Relaxed structures: I4/mmm Ba2ZrO4(110) on P42/mnm TiO2(110)

1 cell of Ba2ZrO4(110) on 2 of TiO2(110), with [1-10] along [001]; the film is strained by +0.0% and −3.4% in the plane and +1.3% along its normal. The learned potential PET-MAD placed the film on the substrate, for up to three pairs of terminations. DFT then relaxed up to 6 Å on each side of the interface, with the rest of the substrate held and the rest of the film rigid, and the same atoms of each slab alone.

The interface (14 Ba, 76 O, 24 Ti and 7 Zr atoms), relaxed in r2SCAN+rVV10:
121
Lattice="-5.9148 0 0 -2.9574 -6.4877 0 0 0 53.76" pbc="T T F"
O -5.905 -0.003 6.815
O -2.947 -0.003 6.815
Ti -7.375 -6.484 7.876
Ti -4.418 -6.484 7.876
O -7.389 -4.462 7.942
O -4.431 -4.462 7.942
O -4.43 -2.027 7.948
O -1.473 -2.027 7.948
Ti -5.911 -3.243 8.27
Ti -2.954 -3.243 8.27
O -5.915 -6.485 9.353
O -2.957 -6.485 9.353
O -5.915 -3.245 10.067
O -2.957 -3.245 10.067
Ti -5.903 -0.001 11.205
Ti -2.946 -0.001 11.205
O -7.394 -5.19 11.314
O -4.436 -5.19 11.314
O -4.437 -1.301 11.314
O -1.48 -1.301 11.314
Ti -4.437 -3.245 11.426
Ti -1.479 -3.245 11.426
O -5.915 -3.244 12.601
O -2.957 -3.244 12.601
O -2.957 0 13.305
O 0 0 13.305
O -7.394 -4.514 14.575
O -4.436 -4.514 14.575
Ti -5.915 -3.244 14.575
Ti -2.957 -3.244 14.575
O -4.436 -1.974 14.575
O -1.479 -1.974 14.575
Ti -4.436 0 14.575
Ti -1.479 0 14.575
O -2.957 0 15.845
O 0 0 15.845
O -5.915 -3.244 16.549
O -2.957 -3.244 16.549
O -7.394 -5.218 17.819
O -4.436 -5.218 17.819
Ti -4.436 -3.244 17.819
Ti -1.479 -3.244 17.819
O -4.436 -1.27 17.819
O -1.479 -1.27 17.819
Ti -2.957 0 17.819
Ti 0 0 17.819
O -5.915 -3.244 19.089
O -2.957 -3.244 19.089
O -2.957 0 19.793
O 0 0 19.793
Ti -7.372 -6.469 20.956
Ti -4.304 -6.482 21.123
O -7.386 -4.52 21.064
O -4.439 -4.52 21.078
Ti -5.889 -3.259 21.101
Ti -2.938 -3.211 21.099
O -4.429 -1.968 21.064
O -1.481 -1.967 21.078
O -2.96 -0.002 22.311
O -5.905 0 22.352
O -5.918 -3.239 23.044
O -2.962 -3.246 23.044
Ti -2.962 0 24.073
Ti -4.375 -3.309 24.387
Ti -7.333 -3.176 24.39
O -4.48 -5.257 24.463
O -7.325 -5.247 24.519
O -4.368 -1.242 24.521
O -1.522 -1.231 24.464
Ti -8.837 -6.486 24.654
O -2.946 -3.29 25.58
O -5.904 -3.2 25.581
O -8.856 -6.486 26.451
Ba -7.333 -4.441 27.66
Ba -4.374 -2.045 27.659
Zr -4.345 -6.487 28.035
O -4.611 -4.477 28.119
O -1.656 -2.008 28.117
O -6.096 -6.486 29.172
O -0.059 0 29.433
Zr -4.391 0 30.844
Ba -4.429 -4.544 30.901
O -7.361 -4.421 30.928
O -4.403 -2.066 30.926
Ba -1.471 -1.942 30.901
O -5.889 -6.487 32.34
O -5.888 -0.001 32.339
Ba -7.367 -4.583 33.837
O -4.41 -4.409 33.837
O -1.452 -2.079 33.837
Ba -4.41 -1.905 33.837
Zr -1.452 0 33.837
O -8.847 -6.487 35.336
O -2.93 -0.001 35.334
Ba -4.41 -4.583 36.832
O -7.367 -4.409 36.832
O -4.41 -2.079 36.832
Ba -1.452 -1.905 36.832
Zr -4.409 0 36.832
O -5.889 -6.487 38.331
O -5.888 -0.001 38.329
Ba -7.367 -4.583 39.828
O -4.41 -4.409 39.827
O -1.452 -2.079 39.827
Ba -4.41 -1.905 39.827
Zr -1.452 0 39.827
O -8.847 -6.487 41.326
O -2.93 -0.001 41.325
Ba -4.413 -4.599 42.807
Ba -1.452 -1.886 42.807
Zr -7.327 -6.487 42.856
O -7.39 -4.397 42.863
O -4.438 -2.088 42.87
O -3.018 -6.484 44.214
O -5.94 -6.486 44.366
Ba -7.224 -4.5 45.819
Ba -4.265 -1.979 45.822
Zr -4.111 -6.484 45.877
O -4.645 -4.522 45.956
O -1.689 -1.957 45.961
O -8.392 -6.48 46.943

The strained slab of I4/mmm Ba2ZrO4(110) alone (14 Ba, 28 O and 7 Zr atoms), relaxed in r2SCAN+rVV10:
49
Lattice="-5.9148 0 0 -2.9574 -6.4877 0 0 0 33.6" pbc="T T F"
O -8.416 -6.483 6.689
O -4.646 -4.519 7.71
O -1.69 -1.965 7.698
Zr -4.128 -6.486 7.769
Ba -7.238 -4.51 7.815
Ba -4.28 -1.972 7.809
O -2.973 -0.002 9.268
O -0.052 -0.003 9.416
Ba -4.411 -4.605 10.822
O -7.388 -4.402 10.765
O -4.43 -2.086 10.77
Ba -1.453 -1.882 10.825
Zr -4.368 -0.001 10.78
O -5.886 -6.486 12.307
O -5.885 0 12.306
Zr -4.406 -6.487 13.804
Ba -7.364 -4.583 13.804
O -4.407 -4.408 13.804
O -1.449 -2.078 13.804
Ba -4.407 -1.904 13.804
O -8.844 -6.486 15.303
O -2.927 0 15.301
Zr -7.364 -6.487 16.799
Ba -4.407 -4.583 16.799
O -7.364 -4.408 16.799
O -4.407 -2.078 16.799
Ba -1.449 -1.904 16.799
O -5.886 -6.486 18.298
O -5.885 0 18.297
Zr -4.406 -6.487 19.794
Ba -7.364 -4.583 19.795
O -4.407 -4.408 19.794
O -1.449 -2.078 19.794
Ba -4.407 -1.904 19.795
O -8.844 -6.486 21.293
O -2.927 0 21.292
Zr -7.324 -6.486 22.823
Ba -4.41 -4.598 22.775
O -7.387 -4.396 22.83
O -4.435 -2.087 22.837
Ba -1.449 -1.885 22.774
O -3.015 -6.484 24.181
O -5.937 -6.485 24.333
Zr -4.108 -6.483 25.844
Ba -7.221 -4.499 25.786
Ba -4.263 -1.978 25.789
O -4.642 -4.521 25.923
O -1.686 -1.956 25.928
O -8.389 -6.48 26.91
